Relaxed structures from a DFT study of these cases:
- a regular Si-Si bond with added S near the interface of SiO2 on Si(001) (model 3)
- a regular Si-Si bond near the interface of SiO2 on Si(001) (model 3)

They can include metastable forms and reference structures, such as a clean host or a free molecule. Learned potentials proposed many of the starting structures, and made any amorphous part.

A periodic cell (H6O69SSi133, charge +2), relaxed in r2SCAN:
209
Lattice="10.8886 0 0 0 10.8886 0 0.5359 0.1607 30.0152" pbc="T T T"
O 2.819 8.204 0.146
O 8.334 2.707 0.247
Si 4.41 4.112 0.584
Si 1.661 7.111 0.565
Si 3.945 9.325 0.587
Si 1.284 1.288 0.664
Si 7.259 1.56 0.733
Si 7.453 7.374 0.734
Si 9.142 9.097 0.708
Si 9.444 3.784 0.815
Si 2.832 5.42 1.831
Si 2.838 0.052 1.94
Si 5.588 8.215 1.925
Si 5.681 2.777 2.035
Si 8.323 5.529 1.963
Si 0.096 8.22 1.958
Si 8.316 10.847 2.085
Si 0.071 2.626 2.158
Si 4.228 6.775 3.232
Si 4.237 1.395 3.3
Si 1.502 4.102 3.298
Si 1.472 9.583 3.308
Si 6.986 4.169 3.372
Si 9.724 6.801 3.358
Si 6.853 9.572 3.387
Si 9.645 1.282 3.486
Si 2.865 8.17 4.629
Si 2.87 2.752 4.684
Si 0.176 5.448 4.729
Si 5.568 5.488 4.713
Si 8.293 8.18 4.691
Si 5.545 0.056 4.753
Si 8.304 2.754 4.753
Si 0.164 10.859 4.803
Si 1.533 6.831 6.049
Si 4.193 9.532 6.045
Si 1.517 1.391 6.073
Si 6.932 1.402 6.093
Si 4.225 4.11 6.055
Si 9.696 4.092 6.084
Si 6.944 6.831 6.068
Si 9.657 9.509 6.09
Si 2.879 5.479 7.445
Si 8.313 5.456 7.436
Si 0.149 8.159 7.443
Si 5.575 8.2 7.437
Si 2.857 10.901 7.441
Si 8.318 10.919 7.444
Si 0.157 2.738 7.468
Si 5.579 2.768 7.453
Si 4.219 1.391 8.772
Si 9.673 1.384 8.825
Si 1.526 4.107 8.797
Si 6.958 4.107 8.81
Si 4.239 6.832 8.816
Si 9.686 6.795 8.793
Si 1.494 9.54 8.794
Si 6.958 9.553 8.778
Si 5.605 0.06 10.121
Si 8.305 8.159 10.137
Si 2.892 2.759 10.173
Si 8.307 2.754 10.209
Si 11.045 5.445 10.178
Si 5.609 5.47 10.192
Si 2.859 8.202 10.184
Si 11.038 10.9 10.185
Si 1.542 1.383 11.508
Si 6.895 1.41 11.546
Si 1.518 6.796 11.534
Si 9.648 9.513 11.488
Si 4.281 9.588 11.463
Si 4.259 4.107 11.552
Si 9.691 4.109 11.564
Si 6.981 6.814 11.551
Si 5.583 8.21 12.845
Si 8.211 10.827 12.817
Si 2.997 0.098 12.854
Si 11.06 2.714 12.891
Si 2.913 5.468 12.923
Si 10.994 8.149 12.862
Si 5.594 2.796 13.007
Si 8.348 5.481 12.974
Si 1.641 9.49 13.979
Si 9.562 1.306 14.078
Si 1.558 4.077 14.248
Si 4.283 6.888 14.255
Si 6.883 9.521 14.272
Si 4.241 1.446 14.405
Si 6.992 4.15 14.387
Si 9.677 6.86 14.37
Si 0.294 10.919 15.171
Si 8.381 2.637 15.607
Si 11.082 5.422 15.608
Si 2.798 8.19 15.559
Si 5.746 5.724 15.703
Si 8.195 8.183 15.704
Si 5.589 10.887 15.695
Si 3.033 3.004 15.796
O 1.087 1.285 15.856
Si 10.069 3.712 16.82
S 11.164 9.638 16.836
Si 4.153 4.667 16.938
Si 4.034 9.608 16.919
Si 7.241 1.104 17
Si 1.694 6.611 16.967
Si 0.816 2.129 17.245
O 2.348 2.685 17.314
Si 6.914 7.03 17.313
Si 9.146 9.498 17.328
O 2.954 5.674 17.466
H 3.159 10.574 17.641
O 8.318 10.88 17.582
O 6.603 1.947 18.233
O 4.928 4.028 18.212
H 9.616 4.06 18.168
O 0.871 7.173 18.264
Si 5.378 8.469 18.432
O 11.205 1.258 18.505
O 9.368 8.607 18.686
Si 6.193 3.345 18.943
O 7.476 4.335 18.968
Si 7.941 5.875 19.217
O 9.562 6.094 19.183
Si 10.445 7.454 19.18
O 5.965 9.762 19.271
O 4.743 7.449 19.552
Si 10.893 1.154 20.096
O 9.298 1.068 20.438
O 5.741 3.052 20.44
O 10.994 7.976 20.604
O 0.658 10.646 20.633
O 0.609 2.495 20.727
O 7.579 6.281 20.747
O 4.626 0.706 20.813
Si 5.626 10.331 20.766
O 3.177 2.852 21.102
Si 4.504 7.598 21.163
Si 4.645 2.249 21.308
O 1.522 4.889 21.407
Si 10.921 9.373 21.435
O 7.021 10.814 21.392
O 2.969 7.197 21.456
Si 8.578 0.208 21.628
Si 1.7 3.271 21.621
O 4.887 9.124 21.564
O 9.357 9.683 21.732
O 5.422 6.611 22.042
Si 6.922 6.05 22.216
Si 2.265 6.012 22.308
O 6.93 4.486 22.65
O 5.171 2.433 22.831
O 0.82 9.17 22.825
O 8.717 1.009 23.019
O 1.408 2.801 23.135
O 3.414 5.191 23.103
O 1.303 6.655 23.43
O 7.644 6.913 23.379
Si 6.161 3.44 23.632
H 1.874 3.227 23.861
Si 0.639 8.027 23.958
O 9.975 7.731 24.188
Si 8.088 1.195 24.488
O 7.179 2.534 24.499
Si 3.886 5.104 24.633
O 5.296 4.331 24.674
Si 8.562 7.183 24.681
O 7.214 10.761 24.89
O 2.715 4.211 25.322
O 4.029 6.568 25.295
O 1.287 8.527 25.338
O 9.322 1.414 25.515
O 8.738 5.779 25.494
O 7.948 8.316 25.676
O 5.436 8.821 25.7
H 2.772 10.545 25.766
Si 6.893 9.525 25.892
O 0.753 2.675 26.177
Si 4.535 7.652 26.386
Si 2.122 9.4 26.409
Si 10.146 2.219 26.634
Si 2.033 3.549 26.617
O 9.348 3.589 27
Si 8.973 5.171 26.969
O 3.25 8.394 27.042
O 3.128 2.593 27.324
O 5.304 4.139 27.409
O 6.946 10.16 27.398
O 5.391 6.824 27.505
O 1.654 4.753 27.622
O 1.121 9.961 27.564
O 5.398 1.439 27.721
O 10.19 6.014 27.672
O 7.612 5.369 27.821
O 10.339 1.181 27.881
Si 4.581 2.805 27.984
Si 6.026 5.444 28.063
Si 6.173 0.216 28.449
Si 0.583 5.53 28.533
Si 11.023 10.76 28.552
O 9.915 9.725 29.159
O 1.373 6.743 29.267
H 7.701 7.291 29.32
O 5.114 10.188 29.277
O 7.23 0.906 29.466
O 4.421 3.095 29.584
O 10.917 4.479 29.627
H 2.331 2.378 29.671
O 5.767 5.362 29.681
O 0.926 0.326 29.897

A periodic cell (H6O69SSi133), relaxed in r2SCAN:
209
Lattice="10.8886 0 0 0 10.8886 0 0.5359 0.1607 30.0152" pbc="T T T"
O 2.841 8.197 0.137
O 8.345 2.714 0.231
Si 4.422 4.116 0.609
Si 1.684 7.11 0.593
Si 3.957 9.32 0.616
Si 1.309 1.291 0.69
Si 9.169 9.103 0.74
Si 7.275 1.568 0.752
Si 9.455 3.782 0.827
Si 7.481 7.384 0.758
Si 2.85 5.421 1.833
Si 2.861 0.048 1.947
Si 5.608 8.22 1.93
Si 5.706 2.784 2.032
Si 8.353 5.53 1.96
Si 0.126 8.221 1.96
Si 8.333 10.857 2.082
Si 0.077 2.626 2.158
Si 4.256 6.773 3.249
Si 4.264 1.397 3.304
Si 1.522 4.097 3.305
Si 1.497 9.587 3.332
Si 7.014 4.174 3.383
Si 9.752 6.802 3.363
Si 6.878 9.575 3.394
Si 9.668 1.278 3.506
Si 2.895 8.174 4.62
Si 5.574 0.058 4.744
Si 2.9 2.751 4.669
Si 8.333 2.757 4.743
Si 0.204 5.451 4.722
Si 5.598 5.484 4.71
Si 8.323 8.183 4.676
Si 0.196 10.87 4.804
Si 1.563 6.836 6.048
Si 4.224 9.537 6.047
Si 1.556 1.404 6.083
Si 6.961 1.406 6.09
Si 4.251 4.103 6.055
Si 9.721 4.099 6.085
Si 6.977 6.837 6.068
Si 9.688 9.51 6.087
Si 5.61 2.763 7.435
Si 2.909 5.475 7.417
Si 8.346 5.464 7.426
Si 0.178 8.163 7.427
Si 5.615 8.207 7.419
Si 2.895 10.907 7.427
Si 8.358 10.924 7.417
Si 0.197 2.762 7.452
Si 4.254 1.396 8.776
Si 9.721 1.391 8.797
Si 1.544 4.146 8.807
Si 6.989 4.104 8.797
Si 4.273 6.822 8.786
Si 9.716 6.809 8.799
Si 1.529 9.545 8.781
Si 7.001 9.567 8.766
Si 5.658 0.064 10.098
Si 2.911 2.776 10.136
Si 2.894 8.176 10.13
Si 8.345 8.179 10.125
Si 8.369 2.761 10.163
Si 0.19 5.492 10.202
Si 5.64 5.468 10.156
Si 0.192 10.913 10.15
Si 4.329 9.541 11.392
Si 1.575 1.402 11.486
Si 6.987 1.407 11.51
Si 4.265 4.124 11.521
Si 7.014 6.811 11.52
Si 9.704 9.536 11.477
Si 9.716 4.123 11.559
Si 1.55 6.866 11.58
Si 3.046 10.933 12.723
Si 5.619 8.189 12.803
Si 8.302 10.844 12.813
Si 11.081 2.719 12.87
Si 5.665 2.813 12.887
Si 2.935 5.482 12.917
Si 11.06 8.275 12.924
Si 8.376 5.508 12.956
Si 9.613 1.345 14.123
Si 1.646 9.717 14.096
Si 4.483 1.243 14.161
Si 1.516 4.132 14.24
Si 4.271 6.933 14.246
Si 6.997 9.446 14.209
Si 6.946 4.201 14.333
Si 9.722 6.903 14.35
Si 0.424 0.38 15.391
O 3.603 1.929 15.355
Si 8.309 2.703 15.519
Si 2.798 8.267 15.545
Si 11.085 5.475 15.604
Si 5.72 10.783 15.597
Si 5.689 5.729 15.697
Si 8.255 8.167 15.698
Si 2.809 3.187 15.976
Si 9.962 3.769 16.734
S 0.312 9.711 16.848
Si 7.243 1.135 16.915
Si 4.101 9.642 16.881
Si 4.087 4.766 17.025
Si 1.682 6.707 16.966
Si 0.53 2.01 17.117
O 2.036 2.609 17.314
Si 6.912 7.039 17.286
Si 9.17 9.553 17.293
O 8.326 10.932 17.54
O 2.96 5.848 17.565
H 3.269 10.673 17.567
O 6.544 1.98 18.129
H 9.572 4.085 18.111
O 4.884 4.092 18.279
O 0.824 7.249 18.252
Si 5.402 8.495 18.422
O 10.911 1.292 18.482
O 9.335 8.662 18.669
Si 6.168 3.346 18.915
O 7.453 4.332 18.981
Si 7.912 5.882 19.194
O 9.532 6.128 19.168
Si 10.396 7.5 19.158
O 5.985 9.766 19.314
O 4.755 7.467 19.541
Si 10.768 1.189 20.08
O 5.746 2.977 20.41
O 9.195 1.126 20.513
O 10.933 7.998 20.6
O 0.553 10.68 20.6
O 0.579 2.499 20.687
O 7.563 6.277 20.741
O 4.561 0.683 20.828
Si 5.587 10.325 20.792
O 3.16 2.87 21.061
Si 4.49 7.589 21.142
Si 4.616 2.237 21.285
O 1.489 4.887 21.394
O 2.951 7.18 21.416
Si 10.85 9.402 21.412
O 6.946 10.838 21.481
Si 1.675 3.266 21.581
O 4.848 9.112 21.579
Si 8.511 0.223 21.681
O 9.286 9.693 21.732
O 5.403 6.603 22.033
Si 6.905 6.044 22.204
Si 2.232 6.018 22.283
O 6.904 4.477 22.636
O 5.129 2.443 22.811
O 0.772 9.211 22.795
O 8.7 0.994 23.08
O 1.399 2.781 23.095
O 3.371 5.205 23.097
O 1.263 6.689 23.382
O 7.629 6.894 23.38
Si 6.123 3.441 23.619
H 1.855 3.209 23.827
Si 0.61 8.062 23.925
O 9.947 7.766 24.172
Si 8.05 1.202 24.535
O 7.13 2.535 24.499
Si 3.849 5.11 24.626
O 5.26 4.34 24.652
Si 8.547 7.189 24.679
O 7.172 10.77 24.923
O 2.683 4.207 25.307
O 4 6.571 25.289
O 1.28 8.554 25.296
O 8.765 5.797 25.496
O 9.277 1.439 25.561
O 7.919 8.318 25.668
O 5.409 8.82 25.717
H 2.779 10.544 25.759
Si 6.865 9.524 25.92
O 0.741 2.671 26.19
Si 4.504 7.646 26.395
Si 2.101 9.41 26.396
Si 2.023 3.553 26.624
Si 10.133 2.233 26.67
O 9.348 3.616 27.013
Si 8.981 5.199 26.985
O 3.21 8.386 27.032
O 3.136 2.61 27.316
O 5.321 4.133 27.4
O 6.935 10.152 27.42
O 5.36 6.813 27.502
O 1.088 9.982 27.524
O 1.646 4.771 27.606
O 5.393 1.433 27.723
O 10.198 6.036 27.688
O 7.605 5.406 27.799
O 10.329 1.192 27.904
Si 4.588 2.808 27.995
Si 6.021 5.445 28.072
Si 6.172 0.221 28.479
Si 0.592 5.537 28.555
Si 11.028 10.769 28.569
O 9.935 9.73 29.176
O 1.391 6.739 29.283
H 7.734 7.307 29.339
O 5.114 10.19 29.291
O 7.237 0.922 29.467
O 4.434 3.107 29.583
O 10.926 4.461 29.615
H 2.357 2.389 29.702
O 5.774 5.361 29.68
O 0.977 0.332 29.874

A periodic cell (H6O69SSi133), relaxed in r2SCAN:
209
Lattice="10.8886 0 0 0 10.8886 0 0.5359 0.1607 30.0152" pbc="T T T"
O 2.793 8.167 0.13
O 8.316 2.678 0.223
Si 4.372 4.081 0.639
Si 1.638 7.078 0.584
Si 3.909 9.293 0.601
Si 1.256 1.274 0.713
Si 7.426 7.35 0.719
Si 9.112 9.069 0.697
Si 7.236 1.551 0.762
Si 9.429 3.751 0.803
Si 2.788 5.386 1.828
Si 8.301 5.491 1.916
Si 0.059 8.178 1.93
Si 5.555 8.179 1.901
Si 2.807 10.896 1.938
Si 5.656 2.741 2.041
Si 8.28 10.809 2.058
Si 10.92 2.612 2.165
Si 4.2 6.734 3.22
Si 4.206 1.347 3.297
Si 1.469 4.067 3.308
Si 9.687 6.752 3.333
Si 1.433 9.533 3.3
Si 6.972 4.135 3.358
Si 6.818 9.528 3.369
Si 9.614 1.229 3.474
Si 2.823 8.115 4.587
Si 8.245 8.117 4.643
Si 2.832 2.697 4.656
Si 8.269 2.694 4.71
Si 0.127 5.4 4.706
Si 5.532 5.429 4.665
Si 5.504 10.884 4.727
Si 0.123 10.805 4.765
Si 1.477 1.327 6.042
Si 4.191 4.056 6.019
Si 1.491 6.782 6.019
Si 6.892 6.766 6.031
Si 9.607 9.445 6.04
Si 4.143 9.468 6.016
Si 6.893 1.347 6.06
Si 9.649 4.025 6.056
Si 5.534 2.704 7.395
Si 10.994 2.655 7.41
Si 2.836 5.412 7.379
Si 8.248 5.377 7.376
Si 5.517 8.12 7.381
Si 10.978 8.102 7.38
Si 2.802 10.829 7.388
Si 8.267 10.835 7.378
Si 4.173 1.322 8.707
Si 1.479 4.031 8.72
Si 9.614 6.733 8.713
Si 1.423 9.477 8.748
Si 6.897 9.472 8.716
Si 9.626 1.279 8.767
Si 6.908 4.023 8.777
Si 4.171 6.763 8.776
Si 10.97 5.362 10.038
Si 5.539 10.857 10.027
Si 8.25 2.614 10.129
Si 2.833 2.671 10.079
Si 5.549 5.395 10.123
Si 2.765 8.123 10.116
Si 8.245 8.084 10.061
Si 10.977 10.814 10.151
Si 9.662 3.991 11.412
Si 1.379 6.709 11.433
Si 4.171 9.548 11.375
Si 6.854 1.241 11.484
Si 1.494 1.322 11.457
Si 4.194 4.008 11.461
Si 6.919 6.747 11.48
Si 9.579 9.409 11.454
Si 2.782 5.369 12.749
Si 5.495 8.19 12.707
Si 11.034 2.683 12.802
Si 8.299 5.302 12.779
Si 10.858 7.99 12.827
Si 8.168 10.694 12.822
Si 2.905 10.907 12.816
Si 5.524 2.632 12.856
Si 1.49 9.413 13.912
Si 9.55 1.288 13.977
Si 4.129 6.815 13.986
Si 6.929 3.98 14.159
Si 1.51 4.051 14.212
Si 9.501 6.612 14.308
Si 6.788 9.365 14.277
Si 4.207 1.371 14.355
Si 10.969 10.761 15.112
Si 5.776 5.731 15.236
Si 7.49 7.365 15.444
Si 2.774 8.15 15.389
Si 8.366 2.605 15.488
Si 11.046 5.369 15.627
Si 3.088 3.034 15.71
Si 5.588 10.867 15.697
S 9.963 9.107 15.972
O 0.948 0.717 16.183
Si 10.089 3.568 16.778
Si 4.284 4.806 16.797
Si 3.971 9.554 16.802
Si 1.73 6.664 16.875
Si 7.245 1.2 16.998
O 2.339 2.562 17.137
Si 0.833 1.935 17.244
O 3.028 5.739 17.324
H 3.023 10.447 17.525
O 8.296 0.149 17.741
Si 8.86 9.507 17.745
Si 7.342 7.765 17.76
H 9.607 3.927 18.128
O 5.066 4.289 18.128
O 6.731 2.239 18.154
O 1.114 7.378 18.225
Si 5.308 8.644 18.454
O 0.481 1.215 18.646
Si 6.329 3.63 18.884
O 9.989 9.139 18.875
O 7.565 4.699 18.961
O 9.773 6.442 19.177
Si 10.777 7.732 19.224
O 5.676 10.047 19.242
Si 8.154 6.187 19.333
O 4.719 7.607 19.586
Si 11.042 1.224 20.221
O 5.859 3.262 20.375
O 9.443 1.115 20.528
O 0.439 8.096 20.708
O 0.708 2.63 20.764
Si 5.649 10.469 20.801
O 7.911 6.412 20.927
O 0.849 10.8 20.898
O 4.766 0.903 20.989
O 3.302 3.05 21.028
Si 4.591 7.716 21.202
O 7.169 10.746 21.244
Si 4.779 2.487 21.292
O 1.62 5.013 21.473
Si 8.68 0.205 21.641
Si 1.832 3.394 21.624
O 3.081 7.318 21.598
O 4.98 9.238 21.629
Si 11.108 9.463 21.577
O 9.515 9.715 21.8
O 5.57 6.684 21.959
Si 7.068 6.189 22.289
Si 2.371 6.108 22.398
O 5.259 2.703 22.82
O 7.101 4.633 22.753
O 8.664 1.012 23.033
O 0.91 9.229 23.016
O 1.621 2.85 23.126
O 3.533 5.272 23.163
O 1.399 6.697 23.536
O 7.635 7.09 23.503
Si 6.277 3.598 23.696
H 2.095 3.256 23.86
Si 0.703 8.041 24.094
O 10.039 7.708 24.267
Si 8.083 1.219 24.515
O 7.225 2.595 24.534
Si 3.954 5.15 24.708
O 5.416 4.473 24.752
Si 8.601 7.257 24.787
O 7.184 10.807 24.926
O 2.805 4.181 25.329
O 3.999 6.602 25.397
O 9.344 1.402 25.509
O 1.309 8.488 25.506
O 8.696 5.825 25.555
O 5.504 8.789 25.718
O 8.055 8.425 25.774
H 2.772 10.547 25.787
Si 6.918 9.566 25.946
O 0.761 2.679 26.128
Si 4.58 7.673 26.464
Si 2.164 9.424 26.51
Si 10.168 2.217 26.628
Si 2.032 3.552 26.603
O 9.361 3.588 26.966
Si 8.952 5.159 27.008
O 3.336 8.468 27.13
O 3.082 2.588 27.356
O 5.239 4.143 27.44
O 6.925 10.197 27.437
O 1.611 4.782 27.549
O 5.434 6.821 27.556
O 5.346 1.436 27.729
O 10.152 6.009 27.716
O 1.183 10.009 27.655
O 10.363 1.184 27.868
O 7.587 5.282 27.855
Si 4.533 2.798 28.026
Si 6.007 5.412 28.12
Si 6.123 0.228 28.491
Si 0.567 5.505 28.543
Si 11.007 10.769 28.601
O 9.891 9.711 29.133
O 1.366 6.707 29.264
H 7.671 7.277 29.302
O 5.068 10.176 29.281
O 7.179 0.925 29.479
O 4.38 3.076 29.614
O 10.926 4.404 29.593
H 2.299 2.317 29.676
O 5.742 5.325 29.723
O 0.832 0.337 29.973

A periodic cell (H6O69SSi133), relaxed in r2SCAN:
209
Lattice="10.8886 0 0 0 10.8886 0 0.5359 0.1607 30.0152" pbc="T T T"
O 2.804 8.174 0.132
O 8.326 2.687 0.222
Si 4.38 4.089 0.643
Si 1.649 7.086 0.587
Si 3.919 9.299 0.605
Si 1.27 1.278 0.714
Si 7.439 7.358 0.722
Si 9.124 9.077 0.705
Si 7.245 1.56 0.762
Si 9.441 3.757 0.804
Si 2.799 5.394 1.832
Si 2.824 0.017 1.939
Si 8.317 5.5 1.917
Si 0.075 8.19 1.936
Si 5.568 8.188 1.902
Si 5.67 2.752 2.043
Si 8.291 10.82 2.061
Si 0.043 2.618 2.164
Si 4.215 6.742 3.221
Si 4.223 1.355 3.298
Si 1.481 4.073 3.308
Si 9.703 6.761 3.333
Si 1.453 9.545 3.303
Si 6.989 4.145 3.359
Si 6.832 9.537 3.369
Si 9.628 1.24 3.477
Si 2.843 8.124 4.59
Si 8.264 8.128 4.642
Si 2.849 2.706 4.652
Si 8.286 2.708 4.714
Si 0.143 5.41 4.707
Si 5.551 5.441 4.666
Si 5.522 10.894 4.728
Si 0.147 10.822 4.764
Si 1.496 1.347 6.049
Si 4.21 4.062 6.013
Si 1.51 6.789 6.018
Si 6.912 6.778 6.033
Si 4.164 9.478 6.018
Si 9.636 9.456 6.03
Si 6.912 1.357 6.059
Si 9.666 4.04 6.061
Si 5.552 2.715 7.391
Si 11.016 2.682 7.42
Si 2.855 5.415 7.374
Si 8.269 5.394 7.385
Si 5.544 8.134 7.383
Si 10.999 8.113 7.376
Si 2.821 10.84 7.387
Si 8.304 10.85 7.363
Si 4.193 1.332 8.703
Si 1.497 4.06 8.741
Si 9.639 6.754 8.721
Si 1.441 9.488 8.745
Si 6.951 9.483 8.7
Si 9.65 1.296 8.764
Si 6.925 4.033 8.773
Si 4.192 6.764 8.762
Si 5.603 10.877 9.989
Si 8.276 2.632 10.123
Si 2.841 2.67 10.08
Si 5.566 5.404 10.118
Si 10.998 5.411 10.07
Si 2.788 8.123 10.094
Si 8.284 8.108 10.08
Si 10.994 10.826 10.148
Si 4.255 9.521 11.287
Si 4.201 4.014 11.444
Si 9.684 4.01 11.41
Si 1.516 1.303 11.466
Si 6.889 1.253 11.478
Si 1.396 6.78 11.481
Si 6.949 6.75 11.47
Si 9.607 9.447 11.488
Si 2.788 5.372 12.735
Si 5.525 8.183 12.69
Si 3.013 10.86 12.71
Si 5.543 2.643 12.825
Si 11.038 2.682 12.793
Si 8.316 5.317 12.784
Si 10.898 8.1 12.924
Si 8.181 10.715 12.855
Si 9.503 1.38 13.999
Si 4.176 6.776 13.957
Si 1.694 9.423 13.975
Si 6.908 4.004 14.141
Si 1.496 4.06 14.184
Si 4.233 1.342 14.277
Si 9.498 6.652 14.308
Si 6.789 9.357 14.285
O 1.306 10.724 14.929
Si 5.734 5.677 15.262
Si 2.872 8.052 15.411
Si 8.305 2.68 15.505
Si 7.455 7.341 15.465
Si 10.779 0.307 15.573
Si 2.992 2.898 15.635
Si 11.028 5.386 15.598
Si 5.582 10.871 15.687
S 9.895 9.283 15.92
Si 10.002 3.679 16.808
Si 4.194 4.678 16.791
Si 3.975 9.547 16.799
O 2.119 2.18 16.863
Si 1.716 6.62 16.869
Si 7.222 1.215 17.011
Si 0.538 1.846 17.18
O 2.943 5.612 17.334
H 2.954 10.413 17.456
Si 8.834 9.519 17.744
O 8.26 0.162 17.773
Si 7.321 7.78 17.77
H 9.51 4.087 18.136
O 4.995 4.213 18.13
O 6.722 2.238 18.185
O 1.084 7.359 18.2
Si 5.296 8.67 18.474
O 0.378 1.171 18.643
O 9.981 9.134 18.848
Si 6.281 3.621 18.903
O 7.48 4.729 18.981
O 9.737 6.443 19.178
Si 10.754 7.723 19.207
Si 8.115 6.202 19.345
O 5.676 10.057 19.283
O 4.701 7.618 19.591
Si 10.989 1.214 20.225
O 5.819 3.252 20.396
O 9.397 1.115 20.56
O 0.678 2.622 20.74
O 0.42 8.091 20.688
Si 5.621 10.467 20.844
O 7.895 6.424 20.943
O 0.812 10.796 20.898
O 4.724 0.893 21.021
O 3.266 3.039 21.048
Si 4.566 7.709 21.209
Si 4.742 2.478 21.317
O 7.128 10.754 21.322
O 1.586 5.004 21.474
Si 1.789 3.383 21.622
O 3.055 7.301 21.592
Si 11.08 9.45 21.566
Si 8.654 0.193 21.676
O 4.945 9.228 21.654
O 9.485 9.693 21.789
O 5.546 6.675 21.961
Si 7.044 6.186 22.297
Si 2.345 6.095 22.398
O 7.081 4.626 22.749
O 5.23 2.698 22.84
O 0.888 9.217 23.002
O 8.69 0.988 23.073
O 1.559 2.843 23.123
O 3.51 5.262 23.161
O 1.376 6.688 23.537
O 7.602 7.081 23.521
Si 6.262 3.595 23.7
H 2.039 3.243 23.857
Si 0.681 8.036 24.087
O 10.015 7.71 24.253
Si 8.077 1.218 24.539
O 7.218 2.593 24.531
Si 3.94 5.147 24.705
O 5.405 4.478 24.753
Si 8.584 7.255 24.791
O 7.17 10.81 24.941
O 2.795 4.174 25.327
O 3.986 6.603 25.39
O 9.324 1.408 25.548
O 1.285 8.489 25.498
O 8.7 5.827 25.561
O 5.492 8.792 25.724
O 8.043 8.423 25.78
H 2.762 10.539 25.764
Si 6.907 9.565 25.955
O 0.755 2.682 26.141
Si 4.565 7.673 26.46
Si 2.15 9.424 26.496
Si 2.029 3.556 26.609
Si 10.163 2.227 26.652
O 9.361 3.6 26.986
Si 8.953 5.171 27.02
O 3.317 8.466 27.121
O 3.082 2.597 27.365
O 5.243 4.147 27.442
O 6.924 10.195 27.446
O 1.611 4.796 27.544
O 5.419 6.824 27.554
O 1.175 10.021 27.639
O 5.349 1.442 27.73
O 10.152 6.023 27.728
O 10.366 1.2 27.895
O 7.584 5.3 27.859
Si 4.536 2.804 28.03
Si 6.003 5.421 28.121
Si 6.126 0.236 28.495
Si 0.572 5.515 28.546
Si 11.015 10.776 28.606
O 9.902 9.718 29.141
O 1.374 6.715 29.268
H 7.685 7.287 29.304
O 5.07 10.186 29.284
O 7.185 0.935 29.481
O 4.39 3.081 29.619
O 10.938 4.409 29.593
H 2.305 2.328 29.679
O 5.742 5.337 29.724
O 0.859 0.332 29.973
